Relaxed surfaces of CaDy3Mn4Si4 (P4mm)

Miller indices refer to the conventional cell with roughly a = 4.0 Å, c = 14.2 Å. A slab's termination, or an adsorbate's site, needn't be the most stable one. Unless it was free, the lattice is the bulk crystal's, which may come from another functional.

A (100) slab (3 Ca, 9 Dy, 12 Mn and 12 Si atoms, net moment 0.3 μB), relaxed in RPBE with the first 18 atoms held:
36
Lattice="4.0404 0 0 0 14.3985 0 0 0 25.441" pbc="T T F"
Dy 2.02 9.624 6.441
Si 2.02 13.533 6.443
Dy 2.02 2.505 6.461
Si 2.02 6.39 6.51
Mn 0 4.947 6.616
Mn 0 12.094 6.596
Si 0 10.371 8.433
Mn 2.02 11.96 8.416
Ca 0 0.08 8.452
Si 0 3.276 8.459
Mn 2.02 4.808 8.451
Dy 0 7.273 8.468
Dy 2.02 2.466 10.46
Mn 0 4.81 10.46
Si 2.02 6.344 10.46
Dy 2.02 9.525 10.46
Mn 0 11.924 10.46
Si 2.02 13.41 10.46
Dy 0 7.196 12.445
Si 0 3.321 12.472
Mn 2.02 4.808 12.476
Si 0 10.416 12.479
Mn 2.02 11.947 12.521
Ca 0 14.367 12.484
Dy 2.02 2.332 14.477
Mn 0 4.803 14.477
Si 2.02 6.384 14.457
Dy 2.02 9.45 14.451
Mn 0 11.934 14.544
Si 2.02 13.472 14.579
Mn 2.02 4.664 16.245
Si 0 3.238 16.404
Si 0 10.269 16.447
Mn 2.02 11.706 16.364
Dy 0 7.087 16.463
Ca 0 14.359 16.684

A (100) slab (3 Ca, 9 Dy, 12 Mn and 12 Si atoms, net moment 0.3 μB), relaxed in RPBE with the first 18 atoms held:
36
Lattice="4.0404 0 0 0 14.3985 0 0 0 25.441" pbc="T T F"
Ca 0 14.34 6.271
Si 0 3.227 6.529
Dy 0 7.088 6.465
Si 0 10.276 6.493
Mn 2.02 11.708 6.587
Mn 2.02 4.655 6.676
Mn 0 11.924 8.415
Si 2.02 13.457 8.387
Dy 2.02 2.33 8.458
Mn 0 4.797 8.451
Si 2.02 6.374 8.465
Dy 2.02 9.447 8.482
Si 0 3.321 10.46
Mn 2.02 4.81 10.46
Dy 0 7.199 10.46
Si 0 10.381 10.46
Mn 2.02 11.924 10.46
Ca 0 14.386 10.46
Dy 2.02 2.454 12.453
Mn 0 4.801 12.489
Si 2.02 6.328 12.474
Dy 2.02 9.551 12.481
Mn 0 11.917 12.492
Si 2.02 13.402 12.48
Ca 0 0.075 14.483
Si 0 3.262 14.474
Mn 2.02 4.797 14.484
Dy 0 7.272 14.463
Si 0 10.369 14.516
Mn 2.02 11.958 14.531
Mn 0 4.939 16.315
Si 2.02 6.382 16.42
Mn 0 12.093 16.352
Dy 2.02 2.5 16.477
Dy 2.02 9.622 16.504
Si 2.02 13.534 16.501

A (100) slab with O added as an adsorbate (6 Ca, 18 Dy, 24 Mn, 1 O and 24 Si atoms, net moment 0.3 μB), relaxed in RPBE with the first 36 atoms held:
73
Lattice="8.0808 0 0 0 14.3985 0 0 0 25.441" pbc="T T F"
Ca 0 14.34 6.271
Ca 4.04 14.34 6.271
Si 0 3.227 6.529
Si 4.04 3.227 6.529
Dy 0 7.088 6.465
Dy 4.04 7.088 6.465
Si 0 10.276 6.493
Si 4.04 10.276 6.493
Mn 2.02 11.708 6.587
Mn 6.061 11.708 6.587
Mn 2.02 4.655 6.676
Mn 6.061 4.655 6.676
Mn 0 11.924 8.415
Mn 4.04 11.924 8.415
Si 2.02 13.457 8.387
Si 6.061 13.457 8.387
Dy 2.02 2.33 8.458
Dy 6.061 2.33 8.458
Mn 0 4.797 8.451
Mn 4.04 4.797 8.451
Si 2.02 6.374 8.465
Si 6.061 6.374 8.465
Dy 2.02 9.447 8.482
Dy 6.061 9.447 8.482
Si 0 3.321 10.46
Si 4.04 3.321 10.46
Mn 2.02 4.81 10.46
Mn 6.061 4.81 10.46
Dy 0 7.199 10.46
Dy 4.04 7.199 10.46
Si 0 10.381 10.46
Si 4.04 10.381 10.46
Mn 2.02 11.924 10.46
Mn 6.061 11.924 10.46
Ca 0 14.386 10.46
Ca 4.04 14.386 10.46
Dy 2.037 2.461 12.449
Dy 6.044 2.461 12.449
Mn 0 4.813 12.454
Mn 4.04 4.798 12.503
Si 2.017 6.315 12.481
Si 6.063 6.315 12.481
Dy 2.021 9.548 12.484
Dy 6.06 9.548 12.484
Mn 0 11.909 12.5
Mn 4.04 11.912 12.498
Si 2.024 13.394 12.483
Si 6.057 13.394 12.483
Si 0 3.329 14.411
Ca 0 0.08 14.459
Ca 4.04 0.085 14.5
Si 4.04 3.252 14.506
Mn 2.026 4.78 14.516
Mn 6.054 4.78 14.516
Dy 0 7.233 14.488
Dy 4.04 7.264 14.462
Si 0 10.351 14.517
Si 4.04 10.36 14.517
Mn 2.019 11.954 14.534
Mn 6.061 11.954 14.534
Mn 0 12.083 16.343
Mn 4.04 12.099 16.345
Mn 4.04 4.93 16.357
Si 2.029 6.386 16.431
Si 6.052 6.386 16.431
Mn 0 4.93 16.514
Dy 2.028 9.61 16.501
Dy 6.053 9.61 16.501
Si 2.006 13.54 16.489
Si 6.075 13.54 16.489
Dy 1.864 2.487 16.661
Dy 6.217 2.487 16.661
O 0 3.119 17.511

A (100) slab with O added as an adsorbate (6 Ca, 18 Dy, 24 Mn, 1 O and 24 Si atoms, net moment 0.8 μB), relaxed in RPBE with the first 36 atoms held:
73
Lattice="8.0808 0 0 0 14.3985 0 0 0 25.441" pbc="T T F"
Dy 2.02 9.624 6.441
Dy 6.061 9.624 6.441
Si 2.02 13.533 6.443
Si 6.061 13.533 6.443
Dy 2.02 2.505 6.461
Dy 6.061 2.505 6.461
Si 2.02 6.39 6.51
Si 6.061 6.39 6.51
Mn 0 4.947 6.616
Mn 4.04 4.947 6.616
Mn 0 12.094 6.596
Mn 4.04 12.094 6.596
Si 0 10.371 8.433
Si 4.04 10.371 8.433
Mn 2.02 11.96 8.416
Mn 6.061 11.96 8.416
Ca 0 0.08 8.452
Ca 4.04 0.08 8.452
Si 0 3.276 8.459
Si 4.04 3.276 8.459
Mn 2.02 4.808 8.451
Mn 6.061 4.808 8.451
Dy 0 7.273 8.468
Dy 4.04 7.273 8.468
Dy 2.02 2.466 10.46
Dy 6.061 2.466 10.46
Mn 0 4.81 10.46
Mn 4.04 4.81 10.46
Si 2.02 6.344 10.46
Si 6.061 6.344 10.46
Dy 2.02 9.525 10.46
Dy 6.061 9.525 10.46
Mn 0 11.924 10.46
Mn 4.04 11.924 10.46
Si 2.02 13.41 10.46
Si 6.061 13.41 10.46
Mn 2.02 4.795 12.443
Si 0.001 3.335 12.482
Si 4.04 3.335 12.482
Mn 6.061 4.821 12.497
Dy 4.055 7.178 12.451
Dy 8.066 7.178 12.451
Si 0 10.415 12.481
Si 4.041 10.415 12.481
Mn 2.02 11.947 12.522
Mn 6.061 11.942 12.515
Ca 0 14.371 12.484
Ca 4.041 14.371 12.484
Si 2.02 6.299 14.402
Dy 2.02 9.438 14.436
Dy 6.061 2.339 14.469
Dy 2.02 2.372 14.492
Mn 4.049 4.804 14.515
Mn 8.073 4.804 14.515
Si 6.061 6.382 14.515
Dy 6.061 9.447 14.453
Mn 0.004 11.933 14.541
Mn 4.037 11.933 14.541
Si 2.02 13.487 14.573
Si 6.061 13.467 14.568
Mn 6.061 4.665 16.316
Mn 2.02 11.708 16.341
Si 4.052 3.213 16.415
Si 8.069 3.213 16.415
Si 0.007 10.269 16.432
Si 4.033 10.269 16.432
Mn 6.061 11.7 16.355
Mn 2.02 4.658 16.477
Dy 0.171 7.091 16.648
Dy 3.869 7.091 16.648
Ca 4.047 14.344 16.679
Ca 8.074 14.344 16.679
O 2.02 6.41 17.519

A (100) slab (6 Ca, 18 Dy, 24 Mn and 24 Si atoms, net moment 0.5 μB), relaxed in RPBE with the first 36 atoms held:
72
Lattice="8.0808 0 0 0 14.3985 0 0 0 25.441" pbc="T T F"
Ca 0 14.34 6.271
Ca 4.04 14.34 6.271
Si 0 3.227 6.529
Si 4.04 3.227 6.529
Dy 0 7.088 6.465
Dy 4.04 7.088 6.465
Si 0 10.276 6.493
Si 4.04 10.276 6.493
Mn 2.02 11.708 6.587
Mn 6.061 11.708 6.587
Mn 2.02 4.655 6.676
Mn 6.061 4.655 6.676
Mn 0 11.924 8.415
Mn 4.04 11.924 8.415
Si 2.02 13.457 8.387
Si 6.061 13.457 8.387
Dy 2.02 2.33 8.458
Dy 6.061 2.33 8.458
Mn 0 4.797 8.451
Mn 4.04 4.797 8.451
Si 2.02 6.374 8.465
Si 6.061 6.374 8.465
Dy 2.02 9.447 8.482
Dy 6.061 9.447 8.482
Si 0 3.321 10.46
Si 4.04 3.321 10.46
Mn 2.02 4.81 10.46
Mn 6.061 4.81 10.46
Dy 0 7.199 10.46
Dy 4.04 7.199 10.46
Si 0 10.381 10.46
Si 4.04 10.381 10.46
Mn 2.02 11.924 10.46
Mn 6.061 11.924 10.46
Ca 0 14.386 10.46
Ca 4.04 14.386 10.46
Dy 2.02 2.458 12.457
Dy 6.061 2.458 12.457
Mn 0 4.8 12.493
Mn 4.04 4.8 12.494
Si 2.02 6.324 12.474
Si 6.061 6.324 12.474
Dy 2.021 9.552 12.48
Dy 6.06 9.552 12.48
Mn 0 11.916 12.494
Mn 4.04 11.916 12.494
Si 2.02 13.398 12.479
Si 6.061 13.398 12.479
Ca 0 0.075 14.48
Ca 4.04 0.074 14.48
Si 0 3.26 14.478
Si 4.04 3.259 14.477
Mn 2.02 4.795 14.488
Mn 6.061 4.795 14.488
Dy 0 7.272 14.462
Dy 4.04 7.273 14.463
Si 0 10.367 14.516
Si 4.04 10.368 14.517
Mn 2.02 11.958 14.533
Mn 6.06 11.958 14.533
Mn 0 4.94 16.318
Mn 4.04 4.941 16.314
Si 2.02 6.387 16.419
Si 6.061 6.387 16.419
Mn 0 12.094 16.351
Mn 4.04 12.095 16.352
Dy 2.02 2.492 16.477
Dy 6.061 2.492 16.477
Dy 2.02 9.622 16.503
Dy 6.061 9.622 16.503
Si 2.02 13.535 16.495
Si 6.06 13.535 16.495
